Relaxed crystal structures

Mn3Co4Pt (Amm2), relaxed in r2SCAN:
{"group": "Amm2", "cell": {"a": 3.822, "b": 6.87, "c": 7.66}, "sites": [["Mn", "2a", 0, 0, 0], ["Mn", "4d", 0, 0.234, 0.2537], ["Co", "2a", 0, 0, 0.509], ["Co", "2b", 0.5, 0, 0.2389], ["Co", "4e", 0.5, 0.2275, 0.4987], ["Pt", "2b", 0.5, 0, 0.7707]]}

Mn3Co4Pt (P-6m2), no spin, relaxed in r2SCAN:
{"group": "P-6m2", "cell": {"a": 5.017, "c": 3.969}, "sites": [["Pt", "1a", 0, 0, 0], ["Co", "3j", 0.4986, 0.5014, 0], ["Co", "1d", "1/3", "2/3", 0.5], ["Mn", "3k", 0.8186, 0.1814, 0.5]]}

WCo2Pt (I-4m2), relaxed in r2SCAN:
{"group": "I-4m2", "cell": {"a": 3.708, "c": 7.575}, "sites": [["W", "2a", 0, 0, 0], ["Co", "2b", 0, 0, 0.5], ["Co", "2c", 0, 0.5, 0.25], ["Pt", "2d", 0, 0.5, 0.75]]}

ReCo2Pt (I-4m2), relaxed in r2SCAN:
{"group": "I-4m2", "cell": {"a": 3.675, "c": 7.615}, "sites": [["Re", "2a", 0, 0, 0], ["Co", "2b", 0, 0, 0.5], ["Co", "2c", 0, 0.5, 0.25], ["Pt", "2d", 0, 0.5, 0.75]]}

VCo2Pt (I-4m2), relaxed in r2SCAN:
{"group": "I-4m2", "cell": {"a": 3.674, "c": 7.379}, "sites": [["V", "2a", 0, 0, 0], ["Co", "2b", 0, 0, 0.5], ["Co", "2c", 0, 0.5, 0.25], ["Pt", "2d", 0, 0.5, 0.75]]}

Co2PtGe (I-4m2), relaxed in r2SCAN:
{"group": "I-4m2", "cell": {"a": 3.765, "c": 7.121}, "sites": [["Ge", "2a", 0, 0, 0], ["Co", "2b", 0, 0, 0.5], ["Co", "2c", 0, 0.5, 0.25], ["Pt", "2d", 0, 0.5, 0.75]]}

Co2PtSn (I-4m2), relaxed in r2SCAN:
{"group": "I-4m2", "cell": {"a": 3.968, "c": 7.379}, "sites": [["Sn", "2a", 0, 0, 0], ["Co", "2b", 0, 0, 0.5], ["Co", "2c", 0, 0.5, 0.25], ["Pt", "2d", 0, 0.5, 0.75]]}

Co2PtSb (I-4m2), relaxed in r2SCAN:
{"group": "I-4m2", "cell": {"a": 3.924, "c": 7.442}, "sites": [["Sb", "2a", 0, 0, 0], ["Co", "2b", 0, 0, 0.5], ["Co", "2c", 0, 0.5, 0.25], ["Pt", "2d", 0, 0.5, 0.75]]}

MoCo2Pt (I-4m2), relaxed in r2SCAN:
{"group": "I-4m2", "cell": {"a": 3.713, "c": 7.574}, "sites": [["Mo", "2a", 0, 0, 0], ["Co", "2b", 0, 0, 0.5], ["Co", "2c", 0, 0.5, 0.25], ["Pt", "2d", 0, 0.5, 0.75]]}

WCo2Pt (Fm-3m), relaxed in r2SCAN:
{"group": "Fm-3m", "cell": {"a": 5.956}, "sites": [["W", "4a", 0, 0, 0], ["Co", "8c", 0.25, 0.25, 0.25], ["Pt", "4b", 0.5, 0.5, 0.5]]}

VCo2Pt (Pmmn), relaxed in r2SCAN:
{"group": "Pmmn", "origin": 2, "cell": {"a": 4.223, "b": 5.33, "c": 4.419}, "sites": [["V", "2a", 0.25, 0.25, 0.1817], ["Co", "4e", 0.25, 0.002, 0.6718], ["Pt", "2b", 0.25, 0.75, 0.1797]]}

MnCo2Pt (Fm-3m), relaxed in r2SCAN:
{"group": "Fm-3m", "cell": {"a": 5.922}, "sites": [["Mn", "4a", 0, 0, 0], ["Co", "8c", 0.25, 0.25, 0.25], ["Pt", "4b", 0.5, 0.5, 0.5]]}
